Relaxed structures: amorphous Ti60Nb23La17 oxide

A learned potential made each cell by melting and quenching, and DFT then relaxed it at 0 K.

A cell of the glass, with its volume free (La6Nb8O69Ti20), relaxed in r2SCAN+rVV10:
103
Lattice="10.7891 0 0 0 10.7891 0 0 0 10.7891" pbc="T T T"
Ti 4.793 3.341 0.048
O 6.031 1.535 0.131
Ti 2.564 8.655 0.316
Ti 1.339 3.936 0.428
O 2.953 10.566 0.553
O 9.423 1.32 0.691
Ti 9.945 10.397 0.724
O 5.156 5.166 0.858
O 1.711 2.051 1.175
O 10.478 3.68 1.203
O 1.004 8.644 1.321
O 7.097 3.329 1.439
O 6.871 7.02 1.378
O 8.794 9.178 1.542
O 4.386 2.706 1.784
O 5.119 10.77 1.831
Ti 6.716 5.066 1.875
O 3.726 8.376 1.955
Nb 6.265 1.561 2.094
O 2.114 4.454 2.105
Ti 10.605 1.901 2.181
O 0.059 0.057 2.313
O 10.15 7.005 2.447
Nb 8.344 7.594 2.41
O 7.725 0.689 2.63
Ti 2.8 2.573 2.896
O 8.235 5.532 2.899
La 3.62 6.042 2.966
Ti 3.886 9.932 3.026
Nb 0.676 8.341 3.21
O 9.308 2.606 3.291
O 3.194 0.887 3.528
La 10.462 4.762 3.485
O 5.825 5.392 3.469
O 1.042 2.427 3.614
O 6.277 2.337 3.935
O 1.34 6.723 3.939
O 2.163 9.359 3.855
O 7.739 7.818 4.133
O 3.687 3.532 4.296
Ti 8.23 1.542 4.442
O 5.005 9.547 4.386
O 10.313 8.862 4.621
Ti 7.192 5.957 4.774
O 9.727 0.505 4.909
O 7.376 10.668 5.116
La 1.361 0.442 5.235
Ti 5.139 3.015 5.277
O 8.84 5.421 5.337
O 3.559 6.449 5.356
O 8.302 2.71 5.828
O 0.258 4.088 5.917
O 6.161 4.41 5.856
O 5.227 1.221 6.014
O 6.332 6.926 6.023
Nb 8.994 9.766 5.951
Ti 5.602 10.188 5.987
La 1.027 6.653 6.433
O 3.464 10.563 6.475
Ti 9.207 4.061 6.707
Ti 4.63 6.873 6.68
O 2.121 2.056 6.857
O 1.299 9.125 7.024
O 4.782 8.698 7.084
O 9.612 8.272 7.161
O 7.249 9.654 7.173
O 4.613 3.1 7.311
O 9.957 10.688 7.286
Ti 1.04 3.349 7.536
Ti 3.935 1.337 7.637
O 10.11 5.689 7.72
O 2.034 4.868 7.757
Ti 5.97 4.313 7.863
O 2.941 7.217 7.901
O 10.039 3.011 8.008
O 7.836 4.653 7.954
Nb 3.04 9.244 7.969
O 4.97 5.777 8.268
O 5.234 0.272 8.473
O 2.522 0.249 8.637
Nb 10.636 9.258 8.624
O 7.681 1.41 8.665
O 7.358 7.435 8.812
Nb 7.3 10.47 8.899
Nb 8.88 6.432 8.995
Ti 2.605 5.724 9.372
O 1.59 8.706 9.404
O 1.216 2.728 9.573
O 6.108 3.69 9.578
O 10.113 7.737 9.649
O 4.028 9.118 9.737
O 8.973 9.93 9.658
O 3.806 1.795 9.923
La 8.53 3.068 10.069
O 0.428 10.733 10.111
Ti 1.911 1.143 10.233
O 1.029 5.45 10.207
O 3.247 4.236 10.252
La 5.598 7.346 10.258
O 6.325 9.784 10.41
O 8.503 5.429 10.493
Ti 4.728 0.112 10.56
O 3.195 6.923 10.704

A cell of the glass, with its volume free (La5Nb7O65Ti20), relaxed in r2SCAN+rVV10:
97
Lattice="10.5668 0 0 0 10.5668 0 0 0 10.5668" pbc="T T T"
O 4.722 6.783 0.12
O 4.066 0.918 0.245
Nb 7.636 3.096 0.204
O 3.969 3.714 0.152
O 9.083 1.678 0.545
O 6.92 7.865 0.649
O 9.473 9.166 0.686
Ti 7.457 5.939 0.821
Ti 2.484 0.076 0.865
Ti 2.278 3.626 0.944
O 4.93 9.439 1.331
O 7.249 10.457 1.292
O 8.484 4.385 1.391
Ti 5.581 0.837 1.456
O 9.156 6.906 1.49
O 2.053 1.883 1.594
Ti 5.166 7.688 1.721
Ti 7.917 8.926 1.849
O 6.8 2.285 2.093
O 2.141 4.876 2.279
O 6.387 6.139 2.436
O 2.479 9.82 2.506
O 3.713 7.17 2.81
O 4.683 1.24 2.978
O 4.527 3.913 2.997
La 10.447 5.715 3.125
O 6.461 8.655 3.134
O 0.602 8.107 3.387
O 8.794 9.501 3.422
La 8.88 1.986 3.518
Ti 5.719 2.781 3.654
Ti 3.335 5.085 3.824
Ti 2.583 8.262 3.795
O 0.156 3.423 3.871
La 2.359 1.337 3.987
O 7.203 3.91 3.999
O 0.031 0.543 4.242
Ti 6.875 5.737 4.257
O 8.514 6.37 4.27
O 6.896 0.806 4.531
O 2.466 3.822 4.746
O 2.078 6.487 4.681
Nb 10.364 9.272 4.677
Nb 7.116 9.436 4.777
O 4.861 5.495 5.044
O 1.787 9.592 5.096
O 3.889 8.336 5.228
O 6.611 7.502 5.42
O 5.279 2.799 5.579
O 3.9 0.556 5.673
Nb 0.638 3.638 5.781
O 10.389 5.362 5.756
O 8.701 9.299 5.843
O 9.395 2.705 5.863
O 0.061 7.854 6.038
O 1.547 1.893 6.249
O 6.035 9.8 6.306
Ti 5.716 1.095 6.415
O 7.045 5.038 6.434
Ti 1.326 6.52 6.412
Ti 3.207 9.658 6.395
Ti 5.378 4.527 6.6
Ti 5.298 7.612 6.815
O 1.917 4.816 6.988
La 8.583 6.903 6.995
O 7.301 1.647 7.166
Ti 8.871 2.343 7.588
O 2.104 7.664 7.636
O 4.737 6.032 7.684
O 4.232 8.838 7.753
O 1.894 10.279 7.766
O 0.2 3.282 7.855
Ti 1.289 1.497 7.991
O 6.613 7.817 8.019
O 4.894 0.961 8.108
O 10.001 0.979 8.322
O 4.986 3.695 8.328
O 0.025 6.114 8.455
Ti 1.09 4.716 8.822
O 10.163 8.786 8.92
O 2.524 2.292 9.01
O 8.341 3.347 9.062
Nb 1.673 8.766 9.116
O 7.863 10.32 9.224
Ti 4.425 2.256 9.348
O 2.714 5.454 9.374
La 5.668 9.43 9.469
Ti 4.454 5.316 9.584
O 8.397 6.372 9.655
Nb 9.389 0.131 10.043
O 3.089 9.224 10.185
O 6.151 1.904 10.327
Nb 9.853 7.401 10.266
O 0.99 10.538 10.294
O 0.799 4.042 10.55
O 6.449 4.676 10.483
O 1.15 7.4 10.486

A cell of the glass, with its volume free (La6Nb8O69Ti20), relaxed in r2SCAN+rVV10:
103
Lattice="10.9567 0 0 0 10.9567 0 0 0 10.9567" pbc="T T T"
O 4.536 0.582 0.11
O 2.221 7.27 0.217
O 10.887 9.002 0.246
Ti 8.728 0.659 0.675
Ti 2.739 0.798 0.808
O 5.906 2.884 0.77
O 8.724 4.67 0.827
Ti 0.516 6.821 0.805
O 0.88 5.105 1.235
O 3.401 2.595 1.346
La 5.743 9.74 1.325
Nb 10.4 3.549 1.387
O 9.448 7.188 1.452
O 9.282 2.091 1.668
O 6.872 6.327 1.747
O 9.239 10.269 1.683
O 1.351 10.803 1.817
Ti 4.953 6.203 1.912
O 4.281 7.769 2.028
O 0.944 2.646 2.098
Ti 0.058 9.591 2.081
O 3.435 5.132 2.28
Ti 8.479 5.92 2.316
Nb 5.231 2.255 2.442
O 0.799 7.877 2.409
O 3.824 0.361 2.551
O 6.367 0.886 2.584
Ti 2.42 3.61 2.73
O 9.81 4.592 3.055
O 6.095 3.659 3.405
O 6.121 9.003 3.543
O 3.619 2.716 3.849
O 5.508 6.257 3.808
La 2.332 6.837 4.027
O 8.3 6.979 4.008
O 10.372 9.557 3.966
O 1.488 4.405 4.174
O 2.529 9.211 4.32
Nb 3.206 10.853 4.303
Nb 6.443 7.7 4.672
O 10.499 2.404 4.828
Ti 10.52 4.118 4.855
Ti 5.565 4.575 4.939
Nb 9.719 8.105 4.95
O 10.933 6.722 5.036
O 1.995 0.894 5.287
O 3.925 5.29 5.416
O 4.705 10.711 5.459
O 7.846 8.862 5.615
O 8.907 4.518 5.73
La 2.695 3.283 6.038
O 6.525 5.676 6.041
O 5.055 8.001 5.999
La 10.691 0.479 6.089
O 5.331 3.069 6.096
O 2.378 6.898 6.44
O 0.488 4.291 6.618
O 10.245 8.984 6.557
Ti 8.138 5.339 7.077
O 8.777 7.036 7.066
Nb 4.072 6.498 7.207
Nb 4.848 9.905 7.198
Ti 8.288 9.051 7.425
O 8.7 10.831 7.441
La 0.335 6.634 7.718
O 9.72 2.167 7.816
O 4.183 4.635 7.849
O 1.597 2.269 7.861
Ti 5.668 3.238 7.898
O 3.61 8.732 7.876
O 6.522 9.509 7.928
O 3.877 0.377 7.999
O 0.728 10.908 8.266
O 6.588 1.565 8.372
Ti 0.186 3.527 8.351
O 7.097 4.256 8.361
O 9.571 4.788 8.359
O 5.696 6.908 8.354
Ti 8.506 1.263 8.704
Ti 2.242 0.804 8.853
O 3.084 6.606 8.915
O 1.101 8.473 8.882
O 1.294 4.712 9.043
O 9.302 8.746 9.086
O 4.63 2.739 9.378
Ti 10.872 9.714 9.515
Nb 2.905 8.357 9.825
O 7.859 6.207 9.884
O 9.673 0.378 10.041
Ti 8.607 4.275 9.958
O 7.985 2.53 10.144
Ti 6.069 7.062 10.063
O 10.502 6.591 10.197
Ti 5.896 1.685 10.343
La 3.183 4.439 10.294
O 2.387 10.276 10.257
O 2.031 1.818 10.387
O 10.369 3.445 10.37
O 4.707 8.524 10.359
Ti 8.893 7.576 10.59
O 7.086 0.261 10.881
O 7.243 8.378 10.899
O 5.027 5.831 10.953

A cell of the glass, with its volume free (La6Nb8O69Ti20), relaxed in r2SCAN+rVV10:
103
Lattice="10.9958 0 0 0 10.9958 0 0 0 10.9958" pbc="T T T"
O 3.653 0.722 0.084
O 4.011 7.365 0.077
O 10.16 5.734 0.209
La 5.665 10.275 0.157
Ti 5.936 6.708 0.256
Nb 7.843 2.017 0.398
O 6.256 2.96 0.606
Ti 10.965 1.667 0.708
O 1.653 9.527 0.763
O 0.13 3.595 1.084
O 6.399 8.203 1.117
Ti 10.548 9.202 1.057
Ti 2.155 7.384 1.212
O 1.82 5.553 1.346
O 7.541 0.4 1.44
Ti 9.436 4.395 1.354
O 10.333 0.131 1.499
O 3.829 3.879 1.477
O 0.291 7.679 1.526
Nb 2.593 10.93 1.538
O 6.22 5.609 1.638
O 1.689 1.657 1.731
O 8.974 2.604 1.874
Ti 5.421 3.83 2.002
O 8.926 8.975 1.956
O 4.228 10.168 2.059
O 2.867 7.641 2.742
Ti 8.722 10.62 2.812
La 1.991 3.691 2.898
O 8.894 5.33 2.889
O 5.388 2.107 2.959
La 7.507 7.398 3.194
O 2.162 10.786 3.442
O 10.334 10.125 3.704
O 0.473 5.162 3.823
O 7.429 9.727 3.866
O 5.158 4.399 3.963
La 3.771 9.091 4.252
O 5.428 7.366 4.359
O 8.463 0.913 4.454
O 0.256 1.834 4.483
Nb 9.885 5.444 4.592
Nb 5.115 2.492 4.734
O 3.165 2.681 4.759
Nb 0.753 10.639 4.773
O 5.388 0.429 4.933
O 9.533 7.23 4.881
Ti 5.215 5.795 5.182
O 7.297 5.603 5.265
O 1.363 8.982 5.274
O 3.321 5.744 5.419
Ti 9.834 1.789 5.488
O 6.823 2.851 5.476
Nb 7.052 10.898 5.456
O 9.357 3.78 5.551
O 2.181 0.445 6.11
O 10.373 0.054 6.164
O 6.589 9.233 6.322
O 0.115 5.64 6.432
Ti 2.672 2.145 6.539
Ti 7.376 4.274 6.54
O 3.858 9.532 6.585
Ti 2.14 5.5 6.739
O 4.516 2.212 6.795
O 5.572 4.917 6.841
O 1.498 3.593 6.886
La 10.832 8.029 6.902
O 7.27 0.765 7.14
O 10.135 2.261 7.363
Ti 10.535 4.049 7.444
O 2.061 7.111 7.572
O 4.911 7.259 7.72
O 8.718 4.768 7.842
Nb 5.389 9.035 7.784
O 9.009 9.309 7.896
Ti 2.767 10.381 7.852
O 1.125 9.802 8.133
O 6.63 3.282 8.219
O 3.302 5.054 8.16
O 2.482 1.277 8.333
Ti 5.986 1.483 8.368
O 4.881 10.912 8.499
Ti 4.994 4.243 8.574
La 10.285 0.272 8.655
O 9.716 7.033 8.821
O 3.559 8.896 9.046
O 10.856 4.499 9.14
Nb 3.452 6.933 9.172
Ti 8.547 8.374 9.337
O 6.633 8.955 9.294
O 4.495 2.625 9.356
Ti 9.016 5.472 9.652
O 5.097 5.622 9.756
O 6.901 1.018 9.887
Ti 2.797 1.999 10.006
O 1.773 6.571 10.073
O 7.622 6.634 10.16
O 2.099 3.621 10.294
O 0.993 1.037 10.362
O 9.506 1.703 10.401
O 9.703 9.333 10.404
O 8.387 4.057 10.841
Ti 0.987 5.002 10.77

A cell of the glass, with its volume free (La5Nb7O65Ti20), relaxed in r2SCAN+rVV10:
97
Lattice="10.5543 0 0 0 10.5543 0 0 0 10.5543" pbc="T T T"
O 1.665 5.954 0.026
O 5.607 9.141 0.06
O 4.075 0.784 0.178
Ti 8.609 1.026 0.217
O 9.752 4.659 0.222
O 2.626 9.239 0.23
O 4.236 3.448 0.259
Ti 2.833 2.105 0.353
Ti 7.884 5.374 0.488
O 6.934 1.614 0.714
O 6.573 6.666 0.657
Ti 2.603 7.313 0.872
O 0.646 7.904 0.949
Ti 0.746 9.881 0.85
O 9.411 10.06 0.888
O 9.066 6.845 1.185
Ti 4.39 9.832 1.154
O 1.467 1.042 1.289
O 1.861 3.527 1.483
Nb 5.88 3.058 1.579
O 9.45 2.016 1.815
O 7.564 4.273 2.087
O 3.702 8.405 2.177
O 4.022 2.423 2.412
Ti 0.618 2.545 2.406
O 2.699 6.19 2.445
O 5.073 4.664 2.543
Ti 3.218 4.439 2.553
Nb 9.874 7.845 2.69
O 0.676 9.38 2.753
O 4.905 0.047 2.858
O 6.722 2.21 3.189
Ti 8.449 2.972 3.169
O 10.26 3.978 3.186
O 6.233 8.347 3.372
O 8.723 6.432 3.732
O 0.539 6.62 3.654
Ti 4.567 8.762 3.839
O 9.011 9.051 3.806
Nb 3.453 1.253 3.923
O 1.549 1.794 3.868
La 6.429 5.965 4.031
O 2.644 4.437 4.24
La 7.172 10.503 4.257
O 9.085 1.525 4.386
O 4.223 7.037 4.416
O 2.949 10.09 4.365
O 8.259 4.035 4.73
Nb 2.374 6.582 4.688
Nb 9.933 5.289 4.769
La 0.538 10.188 5.071
O 3.961 2.04 5.44
O 1.844 8.139 5.397
O 5.292 9.552 5.465
O 10.512 3.53 5.654
O 0.906 5.81 5.969
Nb 8.955 2.497 6.139
O 7.138 1.651 6.228
O 6.614 7.174 6.181
O 6.316 4.658 6.254
O 3.298 5.894 6.399
O 9.037 6.046 6.417
La 2.335 3.542 6.545
O 10.052 8.715 6.842
O 7.624 9.737 6.759
Ti 6.002 8.756 6.929
O 1.682 0.702 7.04
O 9.711 1.03 7.028
Nb 7.29 5.688 7.31
Ti 0.291 7.127 7.435
O 8.391 3.689 7.576
Ti 6.671 1.031 7.905
O 5.334 10.455 7.928
O 4.575 8.025 7.99
O 0.536 3.176 8.076
Ti 3.53 6.395 8.115
O 1.972 7.523 8.117
Ti 8.708 9.117 8.225
Ti 0.537 1.304 8.392
O 5.717 2.53 8.453
O 3.405 4.526 8.512
La 3.06 9.95 8.528
O 0.123 5.584 8.567
O 5.614 5.775 8.589
O 7.214 8.006 8.568
Ti 9.687 4.01 8.974
O 7.988 0.148 9.104
O 9.862 7.819 9.07
Ti 5.069 4.002 9.218
O 8.141 5.48 9.189
O 2.271 1.852 9.266
O 0.58 10.353 9.466
O 9.564 2.16 9.687
Ti 5.776 7.481 9.857
O 3.97 6.917 10.213
Ti 10.5 6.433 10.339
O 6.492 4.093 10.543

A cell of the glass, with its volume free (La6Nb8O69Ti20), relaxed in r2SCAN+rVV10:
103
Lattice="10.81 0 0 0 10.81 0 0 0 10.81" pbc="T T T"
O 6.435 4.202 0.135
O 9.839 7.312 0.065
O 4.389 7.645 0.185
O 3.735 10.155 0.258
La 8.679 5.302 0.534
O 7.705 1.374 0.556
Ti 3.395 2.288 0.653
O 5.081 1.938 0.76
Ti 1.904 9.857 0.92
O 0.596 4.924 1.118
La 9.957 1.369 1.211
O 4.462 5.608 1.489
Nb 9.615 8.604 1.551
La 6.178 10.782 1.765
O 2.516 0.961 1.85
O 0.234 9.979 1.906
O 8.038 7.303 1.991
O 8.757 3.559 2.128
Nb 4.157 7.421 2.065
O 3.017 3.527 2.434
O 5.715 8.443 2.363
O 2.77 8.732 2.361
O 10.603 7.443 2.57
O 8.431 9.875 2.632
Ti 1.303 4.666 2.723
O 0.772 2.704 2.951
O 6.016 4.181 2.955
O 2.551 6.074 3.051
Ti 4.359 4.727 3.182
O 7.115 1.723 3.369
Ti 7.641 3.494 3.503
O 9.784 1.238 3.612
Nb 2.51 1.717 3.619
Nb 6.961 7.186 3.564
O 5.139 6.545 3.733
O 4.301 1.929 3.984
O 0.034 4.916 4.035
La 1.304 7.952 4.143
O 5.674 10.5 4.161
O 7.945 5.658 4.293
Ti 8.952 10.597 4.29
O 1.933 0.238 4.609
Ti 10.586 2.753 4.63
Ti 5.927 1.34 4.788
O 8.928 3.454 4.892
O 7.28 8.337 4.901
O 10.241 9.594 5.038
O 1.839 2.974 5.131
O 3.902 4.671 5.096
Ti 9.497 5.381 5.437
O 6.251 3.244 5.505
O 7.901 0.417 5.713
O 10.06 7.11 5.653
O 3.645 7.897 5.752
O 10.566 1.408 5.972
O 1.655 6 5.959
Ti 1.013 0.007 6.305
La 5.476 9.319 6.287
O 5.122 0.873 6.428
O 10.77 4.064 6.424
Ti 5.124 4.263 6.383
O 1.46 8.941 6.403
Nb 2.063 4.272 6.575
Ti 10.334 8.451 6.963
O 3.768 3.11 7.14
Ti 8.968 1.005 7.224
Nb 2.691 7.305 7.203
O 8.444 2.706 7.325
O 8.803 5.352 7.252
O 6.012 5.585 7.383
O 2.112 0.826 7.518
O 10.364 10.271 7.48
O 3.323 5.479 7.646
Ti 7.457 6.637 8.006
O 6.601 8.323 8.046
Nb 4.295 1.421 8.077
O 0.787 7.489 8.113
O 9.002 8.08 8.174
Nb 9.821 3.747 8.258
O 1.346 3.645 8.38
O 4.543 10.384 8.426
O 7.882 0.113 8.454
O 3.81 7.955 8.525
O 10.342 1.842 8.574
O 5.739 2.282 8.857
Ti 1.247 1.405 9.24
Ti 7.918 9.38 9.321
O 10.48 5.176 9.496
O 3.143 1.605 9.68
O 7.253 6.371 9.695
O 8.596 3.425 9.776
La 4.73 5.611 9.852
Ti 0.59 7.081 9.89
Ti 4.637 9.186 9.875
O 2.103 6.079 9.996
Ti 6.892 2.636 10.333
Ti 1.435 4.351 10.251
O 0.979 0.083 10.352
O 6.354 9.525 10.416
O 3.224 3.929 10.591
O 9.039 9.703 10.734
O 0.946 2.585 10.769
O 1.448 8.433 10.78
